Relaxed structures from a DFT study of an adlayer of HCOO on Mo(111)

They can include metastable forms and reference structures, such as a clean host or a free molecule. Learned potentials proposed many of the starting structures, and made any amorphous part.

A slab (C9H9Mo84O18), relaxed in rev-vdW-DF2 with the first 42 atoms held:
120
Lattice="11.7814 0 0 -5.8907 10.203 0 0 0 27.5" pbc="T T F"
Mo 9.257 0.486 6
Mo 1.683 1.943 6
Mo 5.891 3.401 6
Mo -1.683 4.859 6
Mo 2.525 6.316 6
Mo 6.732 7.774 6
Mo -0.841 9.231 6
Mo 6.732 0.972 6.909
Mo -0.841 2.429 6.909
Mo 3.366 3.887 6.909
Mo 7.574 5.344 6.909
Mo 0 6.802 6.909
Mo 4.208 8.26 6.909
Mo -3.366 9.717 6.909
Mo 0 0 7.818
Mo 4.208 1.458 7.818
Mo 8.415 2.915 7.818
Mo 0.842 4.373 7.818
Mo 5.049 5.83 7.818
Mo -2.525 7.288 7.818
Mo 1.683 8.745 7.818
Mo 9.257 0.486 8.727
Mo 1.683 1.943 8.727
Mo 5.891 3.401 8.727
Mo -1.683 4.859 8.727
Mo 2.525 6.316 8.727
Mo 6.732 7.774 8.727
Mo -0.841 9.231 8.727
Mo 6.732 0.972 9.636
Mo -0.841 2.429 9.636
Mo 3.366 3.887 9.636
Mo 7.574 5.344 9.636
Mo 0 6.802 9.636
Mo 4.208 8.26 9.636
Mo -3.366 9.717 9.636
Mo 0 0 10.545
Mo 4.208 1.458 10.545
Mo 8.415 2.915 10.545
Mo 0.842 4.373 10.545
Mo 5.049 5.83 10.545
Mo -2.525 7.288 10.545
Mo 1.683 8.745 10.545
Mo 9.245 0.487 11.478
Mo 1.686 1.942 11.455
Mo 5.9 3.393 11.459
Mo -1.701 4.853 11.47
Mo 2.526 6.316 11.457
Mo 6.731 7.761 11.465
Mo -0.84 9.238 11.469
Mo -0.861 2.418 12.348
Mo 3.367 3.878 12.332
Mo 4.196 8.246 12.339
Mo -3.374 9.717 12.339
Mo 6.729 0.985 12.405
Mo 7.562 5.317 12.376
Mo -0.001 6.795 12.363
Mo 4.237 1.453 13.323
Mo 0.822 4.381 13.268
Mo 5.053 5.816 13.3
Mo -2.534 7.276 13.296
Mo 1.668 8.744 13.304
Mo 5.88 10.195 13.277
Mo 8.403 2.89 13.353
Mo 1.65 1.938 14.134
Mo 9.244 0.478 14.205
Mo -1.704 4.827 14.197
Mo 2.54 6.296 14.163
Mo 6.692 7.73 14.164
Mo -0.833 9.266 14.183
Mo 5.909 3.384 14.259
Mo 3.264 3.866 14.993
Mo -0.026 6.775 15.045
Mo -3.393 9.73 15.002
Mo -0.756 2.393 15.078
Mo 7.612 5.399 15.143
Mo 4.188 8.237 15.057
Mo 6.703 0.855 15.299
Mo 0.859 4.444 15.844
Mo -2.545 7.353 15.792
Mo 1.675 8.547 15.836
Mo -5.874 10.174 15.824
Mo 4.123 1.497 15.854
Mo 4.948 5.815 15.878
Mo 8.555 2.824 15.959
O 6.301 4.125 16.274
O 5.879 1.948 17.003
O -0.096 2.925 17.098
C 6.7 3.027 17.14
O 3.136 3.119 17.06
O -0.815 7.448 17.11
O 4.732 8.847 17.108
O -3.511 9.034 17.091
O 8.274 5.953 17.157
O 1.555 10.146 17.23
O 2.188 7.432 17.638
O 9.04 1.461 17.659
O 9.214 3.99 17.705
O 1.251 5.356 17.749
O 5.681 6.891 17.651
O 3.667 0.525 17.816
O 0.427 0.874 17.792
C 8.418 0.424 17.941
O 4.188 4.916 17.87
C 5.426 8.078 17.899
C 0.36 2.112 17.976
C 3.7 3.784 18.018
C -2.855 5.169 17.966
C -2.969 9.754 18.026
H 6.748 3.396 18.183
C 1.911 6.341 18.207
C -0.72 7.761 18.393
H 0.268 8.171 18.674
H 5.798 8.546 18.827
H 2.798 10.051 18.844
H 0.705 2.55 18.928
H -2.55 5.626 18.92
H 3.716 3.289 19.007
H -3.205 9.462 19.061
O -1.629 7.655 19.205
H 2.265 6.237 19.252

A slab (C9H9Mo84O18), relaxed in rev-vdW-DF2 with the first 42 atoms held:
120
Lattice="11.7814 0 0 -5.8907 10.203 0 0 0 27.5" pbc="T T F"
Mo 9.257 0.486 6
Mo 1.683 1.943 6
Mo 5.891 3.401 6
Mo -1.683 4.859 6
Mo 2.525 6.316 6
Mo 6.732 7.774 6
Mo -0.841 9.231 6
Mo 6.732 0.972 6.909
Mo -0.841 2.429 6.909
Mo 3.366 3.887 6.909
Mo 7.574 5.344 6.909
Mo 0 6.802 6.909
Mo 4.208 8.26 6.909
Mo -3.366 9.717 6.909
Mo 0 0 7.818
Mo 4.208 1.458 7.818
Mo 8.415 2.915 7.818
Mo 0.842 4.373 7.818
Mo 5.049 5.83 7.818
Mo -2.525 7.288 7.818
Mo 1.683 8.745 7.818
Mo 9.257 0.486 8.727
Mo 1.683 1.943 8.727
Mo 5.891 3.401 8.727
Mo -1.683 4.859 8.727
Mo 2.525 6.316 8.727
Mo 6.732 7.774 8.727
Mo -0.841 9.231 8.727
Mo 6.732 0.972 9.636
Mo -0.841 2.429 9.636
Mo 3.366 3.887 9.636
Mo 7.574 5.344 9.636
Mo 0 6.802 9.636
Mo 4.208 8.26 9.636
Mo -3.366 9.717 9.636
Mo 0 0 10.545
Mo 4.208 1.458 10.545
Mo 8.415 2.915 10.545
Mo 0.842 4.373 10.545
Mo 5.049 5.83 10.545
Mo -2.525 7.288 10.545
Mo 1.683 8.745 10.545
Mo 9.246 0.489 11.475
Mo 1.678 1.946 11.454
Mo 5.897 3.392 11.476
Mo -1.694 4.856 11.476
Mo 2.525 6.316 11.465
Mo 6.729 7.762 11.46
Mo -0.836 9.227 11.468
Mo -0.858 2.424 12.348
Mo 3.368 3.886 12.339
Mo 4.195 8.245 12.343
Mo -3.367 9.715 12.331
Mo 6.74 0.968 12.365
Mo 7.564 5.324 12.364
Mo 0.012 6.798 12.37
Mo 4.208 1.447 13.303
Mo 0.828 4.388 13.29
Mo 5.049 5.811 13.314
Mo -2.526 7.271 13.31
Mo 1.69 8.736 13.325
Mo 5.873 10.195 13.28
Mo 8.412 2.907 13.356
Mo 1.658 1.945 14.126
Mo 6.7 7.746 14.138
Mo 9.235 0.495 14.202
Mo 5.901 3.393 14.215
Mo -1.689 4.835 14.199
Mo 2.54 6.307 14.187
Mo -0.815 9.236 14.17
Mo 3.347 3.859 15.021
Mo -3.38 9.721 14.997
Mo 6.696 0.948 15.102
Mo -0.796 2.406 15.065
Mo 7.537 5.366 15.105
Mo -0.006 6.811 15.101
Mo 4.221 8.228 15.058
Mo 4.104 1.42 15.847
Mo 0.854 4.426 15.836
Mo -2.568 7.331 15.79
Mo 5.898 10.182 15.809
Mo 5.047 5.787 15.939
Mo 1.762 8.673 15.898
Mo 8.448 2.849 15.955
O 5.893 1.215 17.105
O -0.092 2.916 17.073
O 3.131 3.108 17.072
O 8.172 5.913 17.123
O -0.843 7.337 17.111
O 4.774 8.849 17.103
O -3.622 8.979 17.07
O 9.175 1.49 17.553
O 9.339 4.058 17.616
O 2.297 7.288 17.568
O 7.027 3.057 17.685
O 5.642 6.887 17.721
O 2.039 9.797 17.699
O 3.45 0.524 17.824
O 0.409 0.872 17.788
O 4.443 4.758 17.829
O 1.293 5.255 17.76
C 6.196 2.17 17.927
C -2.845 5.193 17.899
C 5.419 8.087 17.931
C 0.348 2.111 17.964
C 3.732 3.754 18.015
C -3.125 9.709 18.024
C 8.766 0.45 18.126
C 2.01 6.23 18.168
C -0.685 7.755 18.36
H 0.338 8.105 18.59
H -2.547 5.68 18.842
H 5.654 2.16 18.89
H 0.687 2.555 18.915
H 5.772 8.565 18.862
H 3.572 3.377 19.042
H 9.181 0.256 19.139
H -3.354 9.392 19.052
H 2.417 6.118 19.195
O -1.584 7.779 19.189

A slab (C10H10Mo84O20), relaxed in rev-vdW-DF2 with the first 42 atoms held:
124
Lattice="11.7814 0 0 -5.8907 10.203 0 0 0 27.5" pbc="T T F"
Mo 9.257 0.486 6
Mo 1.683 1.943 6
Mo 5.891 3.401 6
Mo -1.683 4.859 6
Mo 2.525 6.316 6
Mo 6.732 7.774 6
Mo -0.841 9.231 6
Mo 6.732 0.972 6.909
Mo -0.841 2.429 6.909
Mo 3.366 3.887 6.909
Mo 7.574 5.344 6.909
Mo 0 6.802 6.909
Mo 4.208 8.26 6.909
Mo -3.366 9.717 6.909
Mo 0 0 7.818
Mo 4.208 1.458 7.818
Mo 8.415 2.915 7.818
Mo 0.842 4.373 7.818
Mo 5.049 5.83 7.818
Mo -2.525 7.288 7.818
Mo 1.683 8.745 7.818
Mo 9.257 0.486 8.727
Mo 1.683 1.943 8.727
Mo 5.891 3.401 8.727
Mo -1.683 4.859 8.727
Mo 2.525 6.316 8.727
Mo 6.732 7.774 8.727
Mo -0.841 9.231 8.727
Mo 6.732 0.972 9.636
Mo -0.841 2.429 9.636
Mo 3.366 3.887 9.636
Mo 7.574 5.344 9.636
Mo 0 6.802 9.636
Mo 4.208 8.26 9.636
Mo -3.366 9.717 9.636
Mo 0 0 10.545
Mo 4.208 1.458 10.545
Mo 8.415 2.915 10.545
Mo 0.842 4.373 10.545
Mo 5.049 5.83 10.545
Mo -2.525 7.288 10.545
Mo 1.683 8.745 10.545
Mo 9.251 0.49 11.463
Mo 1.682 1.954 11.458
Mo 5.888 3.398 11.47
Mo -1.681 4.859 11.454
Mo 2.526 6.312 11.471
Mo 6.727 7.759 11.462
Mo -0.845 9.212 11.459
Mo -3.368 9.718 12.32
Mo 6.738 0.962 12.354
Mo -0.85 2.435 12.364
Mo 3.365 3.89 12.36
Mo 7.556 5.323 12.354
Mo 0.007 6.774 12.373
Mo 4.184 8.24 12.373
Mo 11.763 0 13.247
Mo 4.217 1.438 13.283
Mo 8.397 2.897 13.33
Mo 0.86 4.388 13.334
Mo 5.042 5.821 13.329
Mo -2.54 7.26 13.328
Mo 1.686 8.729 13.28
Mo 6.692 7.758 14.146
Mo 9.248 0.485 14.179
Mo 1.674 1.955 14.157
Mo 5.877 3.372 14.21
Mo -1.713 4.832 14.169
Mo -0.854 9.186 14.155
Mo 2.503 6.256 14.334
Mo -3.378 9.733 14.964
Mo 6.692 0.953 15.092
Mo -0.84 2.386 15.055
Mo 3.472 3.748 15.092
Mo 7.498 5.316 15.081
Mo -0.06 6.836 15.097
Mo 4.236 8.311 15.122
Mo 0.01 0.088 15.798
Mo 1.65 8.821 15.797
Mo 4.158 1.31 15.856
Mo 8.43 2.83 15.916
Mo 1.011 4.308 15.918
Mo 5.167 5.782 15.919
Mo -2.704 7.327 15.969
O -1.398 5.606 16.137
O 3.058 6.898 16.461
O -1.453 3.372 16.851
C -0.856 4.584 17.033
O -3.8 8.962 16.984
O 5.825 0.7 17.123
O 3.75 3.034 17.118
O 7.95 5.869 17.132
O 0.349 7.631 17.087
O 4.863 8.945 17.107
O 8.773 1.429 17.625
C 2.633 6.42 17.613
O 0.266 0.962 17.715
O 1.163 3.049 17.706
O 1.889 5.438 17.685
O 2.312 9.443 17.721
O 3.243 0.498 17.81
O 5.696 7 17.801
O 7.859 3.797 17.924
O 5.003 4.709 17.854
C 4.378 3.65 18.049
O -1.697 7.704 17.957
C -0.47 7.933 18.033
C 5.473 8.203 17.972
C -3.29 9.665 17.976
H -0.913 4.954 18.073
C 7.985 5.018 18.104
C 8.746 0.305 18.162
C 0.802 1.992 18.25
C 6.049 1.199 18.348
H 6.446 2.233 18.351
H 2.974 6.957 18.511
H -0.048 8.431 18.921
H 5.775 8.709 18.908
H -3.521 9.298 18.99
H 4.335 3.207 19.059
H 8.105 5.435 19.119
H 9.22 0.217 19.162
H 0.963 1.915 19.347
O 5.855 0.568 19.368

A slab (C10H10Mo84O20), relaxed in rev-vdW-DF2 with the first 42 atoms held:
124
Lattice="11.7814 0 0 -5.8907 10.203 0 0 0 27.5" pbc="T T F"
Mo 9.257 0.486 6
Mo 1.683 1.943 6
Mo 5.891 3.401 6
Mo -1.683 4.859 6
Mo 2.525 6.316 6
Mo 6.732 7.774 6
Mo -0.841 9.231 6
Mo 6.732 0.972 6.909
Mo -0.841 2.429 6.909
Mo 3.366 3.887 6.909
Mo 7.574 5.344 6.909
Mo 0 6.802 6.909
Mo 4.208 8.26 6.909
Mo -3.366 9.717 6.909
Mo 0 0 7.818
Mo 4.208 1.458 7.818
Mo 8.415 2.915 7.818
Mo 0.842 4.373 7.818
Mo 5.049 5.83 7.818
Mo -2.525 7.288 7.818
Mo 1.683 8.745 7.818
Mo 9.257 0.486 8.727
Mo 1.683 1.943 8.727
Mo 5.891 3.401 8.727
Mo -1.683 4.859 8.727
Mo 2.525 6.316 8.727
Mo 6.732 7.774 8.727
Mo -0.841 9.231 8.727
Mo 6.732 0.972 9.636
Mo -0.841 2.429 9.636
Mo 3.366 3.887 9.636
Mo 7.574 5.344 9.636
Mo 0 6.802 9.636
Mo 4.208 8.26 9.636
Mo -3.366 9.717 9.636
Mo 0 0 10.545
Mo 4.208 1.458 10.545
Mo 8.415 2.915 10.545
Mo 0.842 4.373 10.545
Mo 5.049 5.83 10.545
Mo -2.525 7.288 10.545
Mo 1.683 8.745 10.545
Mo -1.68 4.861 11.449
Mo 9.246 0.489 11.464
Mo 1.689 1.951 11.46
Mo 5.886 3.393 11.472
Mo 2.523 6.312 11.47
Mo 6.726 7.762 11.458
Mo -0.84 9.214 11.463
Mo 7.555 5.329 12.345
Mo -3.363 9.717 12.323
Mo 6.732 0.957 12.382
Mo -0.847 2.437 12.358
Mo 3.364 3.886 12.359
Mo 0.005 6.774 12.373
Mo 4.183 8.238 12.367
Mo 5.871 10.2 13.246
Mo 4.239 1.43 13.302
Mo 8.387 2.905 13.311
Mo 0.86 4.387 13.33
Mo 5.035 5.824 13.321
Mo -2.539 7.264 13.326
Mo 1.678 8.728 13.295
Mo 6.691 7.761 14.14
Mo 9.236 0.477 14.155
Mo 1.672 1.952 14.153
Mo 5.868 3.368 14.214
Mo -1.71 4.839 14.164
Mo -0.832 9.19 14.178
Mo 2.502 6.244 14.342
Mo -0.836 2.381 15.036
Mo -3.38 9.733 14.963
Mo 3.466 3.746 15.087
Mo 7.489 5.343 15.058
Mo -0.075 6.814 15.109
Mo 4.248 8.306 15.102
Mo 6.731 0.948 15.216
Mo 0.005 0.079 15.796
Mo 8.429 2.966 15.829
Mo 1.654 8.705 15.798
Mo 4.149 1.315 15.863
Mo 0.994 4.281 15.917
Mo 5.137 5.795 15.912
Mo -2.714 7.317 15.969
O -1.411 5.574 16.155
O 3.026 6.885 16.501
O -1.497 3.319 16.871
O 8.215 1.211 17.032
C -0.876 4.534 17.035
O -3.827 8.954 16.972
O 3.728 3.039 17.119
O 7.912 5.87 17.141
O 0.322 7.599 17.106
O 4.826 8.953 17.094
O 5.659 0.635 17.23
C 2.598 6.385 17.645
O 0.172 0.966 17.725
O 1.145 3.018 17.702
O 1.856 5.401 17.702
O 3.135 0.525 17.826
O 4.982 4.718 17.848
O 5.657 7.014 17.807
O 2.31 9.356 17.826
C 8.534 0.36 17.923
O 7.859 3.78 17.893
O -1.726 7.708 17.963
C -0.499 7.931 18.042
C 5.424 8.214 17.973
C -3.35 9.663 17.978
C 4.335 3.674 18.052
H -0.913 4.902 18.078
C 7.964 5.004 18.095
C 0.742 1.981 18.255
C 5.915 1.175 18.425
H 6.266 2.228 18.387
H 2.937 6.907 18.553
H 9.108 0.717 18.796
H -0.077 8.443 18.923
H 5.705 8.724 18.913
H -3.571 9.271 18.984
H 4.244 3.265 19.074
H 8.081 5.401 19.118
H 0.892 1.91 19.354
O 5.818 0.562 19.472

A slab (C10H10Mo84O20), relaxed in rev-vdW-DF2 with the first 42 atoms held:
124
Lattice="11.7814 0 0 -5.8907 10.203 0 0 0 27.5" pbc="T T F"
Mo 9.257 0.486 6
Mo 1.683 1.943 6
Mo 5.891 3.401 6
Mo -1.683 4.859 6
Mo 2.525 6.316 6
Mo 6.732 7.774 6
Mo -0.841 9.231 6
Mo 6.732 0.972 6.909
Mo -0.841 2.429 6.909
Mo 3.366 3.887 6.909
Mo 7.574 5.344 6.909
Mo 0 6.802 6.909
Mo 4.208 8.26 6.909
Mo -3.366 9.717 6.909
Mo 0 0 7.818
Mo 4.208 1.458 7.818
Mo 8.415 2.915 7.818
Mo 0.842 4.373 7.818
Mo 5.049 5.83 7.818
Mo -2.525 7.288 7.818
Mo 1.683 8.745 7.818
Mo 9.257 0.486 8.727
Mo 1.683 1.943 8.727
Mo 5.891 3.401 8.727
Mo -1.683 4.859 8.727
Mo 2.525 6.316 8.727
Mo 6.732 7.774 8.727
Mo -0.841 9.231 8.727
Mo 6.732 0.972 9.636
Mo -0.841 2.429 9.636
Mo 3.366 3.887 9.636
Mo 7.574 5.344 9.636
Mo 0 6.802 9.636
Mo 4.208 8.26 9.636
Mo -3.366 9.717 9.636
Mo 0 0 10.545
Mo 4.208 1.458 10.545
Mo 8.415 2.915 10.545
Mo 0.842 4.373 10.545
Mo 5.049 5.83 10.545
Mo -2.525 7.288 10.545
Mo 1.683 8.745 10.545
Mo 9.251 0.497 11.458
Mo 1.69 1.951 11.459
Mo 5.889 3.4 11.477
Mo -1.687 4.858 11.458
Mo 2.522 6.311 11.47
Mo 6.732 7.758 11.466
Mo -0.845 9.214 11.465
Mo 4.192 8.254 12.342
Mo -3.362 9.719 12.329
Mo 6.733 0.968 12.365
Mo -0.844 2.435 12.367
Mo 3.367 3.883 12.352
Mo 7.553 5.321 12.362
Mo -0.005 6.773 12.365
Mo 11.774 0 13.245
Mo 4.224 1.441 13.299
Mo 8.393 2.896 13.333
Mo 0.85 4.38 13.329
Mo 5.038 5.827 13.33
Mo -2.539 7.257 13.34
Mo 1.685 8.734 13.272
Mo 9.243 0.497 14.164
Mo 1.686 1.964 14.168
Mo 5.865 3.399 14.228
Mo -1.734 4.832 14.171
Mo 2.522 6.297 14.199
Mo 6.7 7.741 14.152
Mo -0.845 9.177 14.162
Mo 4.193 8.306 15.045
Mo -3.366 9.734 14.976
Mo 6.704 0.941 15.097
Mo -0.828 2.37 15.053
Mo 3.432 3.814 15.099
Mo 7.496 5.323 15.09
Mo 0.016 6.83 15.095
Mo 0.005 0.081 15.792
Mo 1.718 8.761 15.831
Mo 4.174 1.322 15.857
Mo 8.416 2.816 15.913
Mo 1.04 4.293 15.949
Mo 4.965 5.885 15.951
Mo -2.674 7.289 15.976
O -1.335 5.589 16.126
O -1.467 3.35 16.832
C -0.859 4.544 17.025
O -3.717 8.946 16.977
O 4.851 8.894 17.041
O 5.839 0.689 17.113
O 3.8 3.082 17.103
O 8.029 5.79 17.114
O 0.381 7.629 17.082
O 3.464 6.622 17.411
O 8.82 1.392 17.602
O 0.246 0.884 17.739
O 1.176 2.95 17.681
O 5.925 7.042 17.687
O 2.316 9.42 17.727
O 3.251 0.521 17.81
O 5.188 4.674 17.813
O 1.635 5.347 17.77
O 7.872 3.736 17.928
C 5.546 8.195 17.892
C 4.524 3.646 18.011
O -1.663 7.642 17.96
C -0.436 7.876 18.043
C -3.229 9.655 17.974
C 8.793 0.27 18.145
H -0.887 4.912 18.065
C 8.013 4.958 18.1
C 2.477 6.226 18.083
C 0.802 1.915 18.252
C 6.077 1.118 18.364
H 6.556 2.114 18.417
H 5.795 8.719 18.833
H 4.519 3.166 19.006
H -0.015 8.328 18.954
H -3.428 9.263 18.984
H 9.302 0.173 19.126
H 8.116 5.386 19.111
H 2.323 6.728 19.062
H 0.969 1.855 19.349
O 5.807 0.465 19.352

A slab (C10H10Mo84O20), relaxed in rev-vdW-DF2 with the first 42 atoms held:
124
Lattice="11.7814 0 0 -5.8907 10.203 0 0 0 27.5" pbc="T T F"
Mo 9.257 0.486 6
Mo 1.683 1.943 6
Mo 5.891 3.401 6
Mo -1.683 4.859 6
Mo 2.525 6.316 6
Mo 6.732 7.774 6
Mo -0.841 9.231 6
Mo 6.732 0.972 6.909
Mo -0.841 2.429 6.909
Mo 3.366 3.887 6.909
Mo 7.574 5.344 6.909
Mo 0 6.802 6.909
Mo 4.208 8.26 6.909
Mo -3.366 9.717 6.909
Mo 0 0 7.818
Mo 4.208 1.458 7.818
Mo 8.415 2.915 7.818
Mo 0.842 4.373 7.818
Mo 5.049 5.83 7.818
Mo -2.525 7.288 7.818
Mo 1.683 8.745 7.818
Mo 9.257 0.486 8.727
Mo 1.683 1.943 8.727
Mo 5.891 3.401 8.727
Mo -1.683 4.859 8.727
Mo 2.525 6.316 8.727
Mo 6.732 7.774 8.727
Mo -0.841 9.231 8.727
Mo 6.732 0.972 9.636
Mo -0.841 2.429 9.636
Mo 3.366 3.887 9.636
Mo 7.574 5.344 9.636
Mo 0 6.802 9.636
Mo 4.208 8.26 9.636
Mo -3.366 9.717 9.636
Mo 0 0 10.545
Mo 4.208 1.458 10.545
Mo 8.415 2.915 10.545
Mo 0.842 4.373 10.545
Mo 5.049 5.83 10.545
Mo -2.525 7.288 10.545
Mo 1.683 8.745 10.545
Mo 9.251 0.49 11.463
Mo 1.682 1.954 11.458
Mo 5.888 3.398 11.47
Mo -1.681 4.859 11.454
Mo 2.526 6.312 11.471
Mo 6.727 7.759 11.462
Mo -0.845 9.212 11.46
Mo -3.368 9.718 12.32
Mo 6.737 0.962 12.355
Mo -0.85 2.436 12.364
Mo 3.364 3.89 12.36
Mo 7.556 5.324 12.354
Mo 0.007 6.774 12.373
Mo 4.184 8.241 12.373
Mo 11.763 0 13.248
Mo 4.216 1.438 13.283
Mo 8.397 2.897 13.33
Mo 0.86 4.388 13.335
Mo 5.042 5.822 13.329
Mo -2.541 7.26 13.329
Mo 1.686 8.729 13.28
Mo 6.692 7.758 14.146
Mo 9.247 0.484 14.179
Mo 1.673 1.955 14.157
Mo 5.877 3.372 14.209
Mo -1.713 4.832 14.169
Mo -0.855 9.186 14.156
Mo 2.503 6.256 14.335
Mo -3.379 9.734 14.964
Mo 6.69 0.952 15.094
Mo -0.841 2.386 15.055
Mo 3.471 3.749 15.091
Mo 7.498 5.316 15.08
Mo -0.061 6.836 15.098
Mo 4.236 8.311 15.121
Mo 0.01 0.087 15.798
Mo 1.649 8.821 15.797
Mo 4.157 1.312 15.856
Mo 8.431 2.83 15.915
Mo 1.01 4.307 15.919
Mo 5.167 5.781 15.917
Mo -2.707 7.328 15.97
O -1.4 5.606 16.139
O 3.056 6.898 16.461
O -1.454 3.371 16.852
C -0.858 4.585 17.033
O -3.804 8.964 16.983
O 5.821 0.709 17.126
O 3.743 3.036 17.118
O 7.945 5.869 17.132
O 0.347 7.631 17.088
O 4.86 8.944 17.106
O 8.769 1.432 17.624
C 2.63 6.42 17.613
O 0.26 0.963 17.717
O 1.159 3.049 17.708
O 1.887 5.437 17.685
O 2.308 9.446 17.72
O 3.239 0.5 17.812
O 5.691 7 17.804
O 7.852 3.795 17.918
O 5.007 4.705 17.851
C 4.376 3.65 18.048
O -1.701 7.709 17.955
C -0.473 7.932 18.034
C 5.471 8.203 17.972
C -3.295 9.667 17.976
H -0.912 4.954 18.074
C 7.976 5.016 18.102
C 8.741 0.308 18.163
C 0.791 1.995 18.253
C 6.048 1.2 18.354
H 6.446 2.232 18.364
H 2.971 6.955 18.512
H -0.052 8.425 18.926
H 5.776 8.711 18.906
H -3.529 9.301 18.99
H 4.33 3.208 19.058
H 8.09 5.429 19.119
H 9.214 0.221 19.163
O 5.853 0.562 19.37
H 0.943 1.92 19.351

A slab (C12H12Mo84O24), relaxed in rev-vdW-DF2 with the first 42 atoms held:
132
Lattice="11.7814 0 0 -5.8907 10.203 0 0 0 27.5" pbc="T T F"
Mo 9.257 0.486 6
Mo 1.683 1.943 6
Mo 5.891 3.401 6
Mo -1.683 4.859 6
Mo 2.525 6.316 6
Mo 6.732 7.774 6
Mo -0.841 9.231 6
Mo 6.732 0.972 6.909
Mo -0.841 2.429 6.909
Mo 3.366 3.887 6.909
Mo 7.574 5.344 6.909
Mo 0 6.802 6.909
Mo 4.208 8.26 6.909
Mo -3.366 9.717 6.909
Mo 0 0 7.818
Mo 4.208 1.458 7.818
Mo 8.415 2.915 7.818
Mo 0.842 4.373 7.818
Mo 5.049 5.83 7.818
Mo -2.525 7.288 7.818
Mo 1.683 8.745 7.818
Mo 9.257 0.486 8.727
Mo 1.683 1.943 8.727
Mo 5.891 3.401 8.727
Mo -1.683 4.859 8.727
Mo 2.525 6.316 8.727
Mo 6.732 7.774 8.727
Mo -0.841 9.231 8.727
Mo 6.732 0.972 9.636
Mo -0.841 2.429 9.636
Mo 3.366 3.887 9.636
Mo 7.574 5.344 9.636
Mo 0 6.802 9.636
Mo 4.208 8.26 9.636
Mo -3.366 9.717 9.636
Mo 0 0 10.545
Mo 4.208 1.458 10.545
Mo 8.415 2.915 10.545
Mo 0.842 4.373 10.545
Mo 5.049 5.83 10.545
Mo -2.525 7.288 10.545
Mo 1.683 8.745 10.545
Mo 1.678 1.953 11.448
Mo 6.738 7.769 11.446
Mo 9.258 0.488 11.464
Mo 5.896 3.406 11.472
Mo -1.677 4.852 11.463
Mo 2.493 6.296 11.482
Mo -0.837 9.234 11.476
Mo 7.581 5.335 12.345
Mo 4.196 8.254 12.314
Mo -3.361 9.729 12.343
Mo 6.744 0.976 12.355
Mo -0.83 2.413 12.392
Mo 3.36 3.875 12.383
Mo -0.021 6.776 12.39
Mo 4.231 1.506 13.292
Mo 8.446 2.887 13.329
Mo 5.005 5.821 13.265
Mo -2.512 7.301 13.301
Mo 1.678 8.734 13.288
Mo 5.894 10.182 13.296
Mo 0.821 4.353 13.415
Mo 1.756 1.966 14.108
Mo 6.77 7.774 14.098
Mo 9.267 0.481 14.2
Mo 5.906 3.398 14.201
Mo -1.682 4.782 14.166
Mo 2.457 6.274 14.188
Mo -0.848 9.242 14.172
Mo 7.441 5.342 15.034
Mo 4.194 8.258 14.953
Mo 6.78 0.949 15.068
Mo -0.819 2.184 15.138
Mo -3.375 9.814 15.053
Mo 0.045 6.916 15.19
Mo 3.409 3.967 15.287
Mo 5.047 5.963 15.787
Mo 1.724 8.783 15.835
Mo 4.283 1.564 15.853
Mo -2.706 7.48 15.853
O 0.962 1.433 16.047
O -2.682 4.742 16.038
Mo 8.642 2.747 16.084
Mo 0.478 4.319 16.064
Mo 6.05 9.659 16.223
O 2.803 2.672 16.845
O -0.819 5.752 16.768
C 1.458 2.557 16.915
C -2.152 5.694 16.976
O 4.846 7.909 16.99
O 3.371 0.042 17.076
O 6.731 0.086 17.148
O 6.668 5.359 17.067
O -1.141 3.066 17.211
O 3.906 4.926 17.159
O 0.925 7.327 17.154
O -4.325 8.17 17.279
O 8.527 1.317 17.61
O 5.284 2.197 17.596
O -1.648 8.258 17.583
O 2.928 8.701 17.807
H 1.143 2.343 17.942
O 1.327 5.238 17.866
C -1.873 9.444 17.869
C 7.56 0.622 17.988
O 7.769 3.631 17.962
H -2.435 5.472 18.009
C 4.045 8.234 18.003
C 6.95 4.557 18.053
C 1.281 6.469 18.053
O 11.431 0.097 18.152
C 3.794 4.875 18.486
C -4.454 7.76 18.545
C -1.161 3.002 18.584
C 4.901 2.005 18.841
H -1.534 9.85 18.833
H 3.238 3.999 18.85
H 3.805 1.869 18.992
H 9.711 2.506 18.955
H 6.444 4.76 19.009
H 1.57 6.878 19.035
H 4.422 8.016 19.007
H 7.414 0.423 19.058
O -3.725 6.967 19.107
H 6.463 8.211 19.06
C 0.34 0.397 19.24
O 4.27 5.73 19.215
O 1.555 0.473 19.331
O -0.295 3.468 19.28
O 5.681 1.969 19.787
H -0.325 0.586 20.113
